Relaxed surfaces of SAl4C2Se (R3m)

Miller indices refer to the conventional cell with roughly a = 3.4 Å, c = 36.7 Å. A slab's termination, or an adsorbate's site, needn't be the most stable one. Unless it was free, the lattice is the bulk crystal's, which may come from another functional.

A (0001) slab (4 Al, 2 C, 1 S and 1 Se atoms), relaxed in r2SCAN with the first 4 atoms held:
8
Lattice="3.5363 0 0 -1.7681 3.0625 0 0 0 22.4863" pbc="T T F"
C 1.768 1.021 9.942
Al 0 0 10.27
Al 1.768 1.021 12.04
C 0 0 12.365
S 0 0 6.96
Al 1.768 1.021 8.021
Al 0 0 14.287
Se 1.768 1.021 15.526

A (11-20) slab (24 Al, 12 C, 6 S and 6 Se atoms), relaxed in r2SCAN:
48
Lattice="6.125 0 0 2.0417 12.1819 0 0 0 22.7607" pbc="T T F"
Se 3.839 7.833 6.27
S 0.15 0.781 6.639
Al 6.014 7.239 6.938
Al 4.223 1.46 7.119
C 4.065 3.289 7.143
C 6.16 5.422 7.139
Al 4.16 5.247 7.204
Al 6.051 3.479 7.266
Se 7.068 8.754 8.471
S 3.115 0.173 8.644
Al 3.032 7.507 8.555
Al 1.055 1.249 8.676
Al 3.044 3.515 8.838
Al 1.059 5.262 8.832
C 3.044 5.615 8.843
C 1.065 3.154 8.874
Se 4.027 8.795 10.395
S 0.03 0.157 10.466
Al 4.113 1.233 10.509
C 4.107 3.16 10.533
Al 6.121 3.492 10.541
Al 4.103 5.317 10.528
C 6.125 5.647 10.53
Al 6.108 7.573 10.474
C 1.045 3.16 12.228
Al 3.059 3.492 12.219
Al 1.04 5.317 12.233
C 3.062 5.647 12.231
S 3.092 0.157 12.295
Al 1.051 1.233 12.252
Al 3.046 7.573 12.287
Se 7.089 8.795 12.366
C 4.128 3.154 13.887
Al 6.106 3.515 13.923
Al 4.122 5.262 13.929
C 6.107 5.615 13.918
S 0.053 0.173 14.117
Al 4.117 1.249 14.085
Al 6.095 7.507 14.206
Se 4.005 8.754 14.29
Al 2.989 3.479 15.495
Al 1.16 1.46 15.641
C 1.003 3.289 15.618
Al 1.098 5.247 15.557
C 3.097 5.422 15.621
Al 2.951 7.239 15.823
S 3.212 0.781 16.122
Se 6.902 7.833 16.49

A (1 0 -1 10) slab (20 Al, 10 C, 5 S and 5 Se atoms), relaxed in r2SCAN with the first 24 atoms held:
40
Lattice="3.5363 0 0 0 15.8937 0 0 0 29.5937" pbc="T T F"
Al 1.768 15.333 11.547
Se 0 4.078 11.655
Al 0 10.286 11.78
C 0 0.344 12.12
C 1.768 13.724 12.894
Al 1.768 3.784 13.233
S 1.768 10.128 13.245
Al 0 14.632 13.466
Al 0 1.406 13.894
Se 1.768 6.045 14.002
Al 1.768 12.253 14.128
C 1.768 2.311 14.468
C 0 15.691 15.242
Al 0 5.751 15.58
S 0 12.095 15.592
Al 1.768 0.705 15.813
Al 1.768 3.373 16.241
Se 0 8.012 16.349
Al 0 14.22 16.475
C 0 4.278 16.815
C 1.768 1.765 17.589
Al 1.768 7.718 17.927
S 1.768 14.062 17.939
Al 0 2.672 18.16
Se 0 14.556 7.02
Al 1.768 15.352 8.379
Se 1.768 1.826 9.101
Al 0 13.401 9.418
C 1.768 14.202 9.919
C 0 11.787 10.668
Al 0 1.744 10.778
Al 1.768 12.612 11.197
Al 0 5.391 18.513
Al 1.768 0.342 18.892
C 1.768 6.204 19.036
C 0 3.792 19.786
Al 1.768 4.552 20.27
S 0 0.317 20.395
Al 0 2.536 21.243
S 1.768 3.149 22.476

A (01-18) slab (20 Al, 10 C, 5 S and 5 Se atoms), relaxed in r2SCAN with the first 20 atoms held:
40
Lattice="3.5363 0 0 0 14.6661 0 0 0 28.4321" pbc="T T F"
Al 1.768 1.116 11.297
Al 0 10.741 11.604
Al 1.768 12.779 11.741
Al 0 7.736 12.048
S 1.768 6.286 12.304
C 0 12.48 12.77
C 0 9.331 13.117
Se 1.768 1.009 13.683
Al 0 14.077 13.841
Al 1.768 9.035 14.148
Al 0 11.074 14.285
Al 1.768 6.03 14.591
S 0 4.58 14.848
C 1.768 10.775 15.314
C 1.768 7.625 15.661
Se 0 13.969 16.227
Al 1.768 12.372 16.385
Al 0 7.33 16.692
Al 1.768 9.368 16.829
Al 0 4.325 17.135
S 1.768 9.872 7.087
Al 0 11.321 7.234
C 0 12.829 8.264
Al 1.768 12.478 9.155
Al 1.768 9.451 9.493
Al 0 14.43 9.502
S 0 7.998 9.7
Se 0 2.305 10.234
C 1.768 14.111 10.353
C 1.768 10.993 10.607
C 0 9.097 17.843
S 1.768 3.252 18.032
C 0 5.985 18.074
Al 1.768 5.662 18.895
Se 1.768 12.195 18.889
Al 0 10.59 19.023
Al 0 7.597 19.296
C 1.768 7.209 20.174
Al 1.768 8.619 21.333
Se 0 10.193 21.618
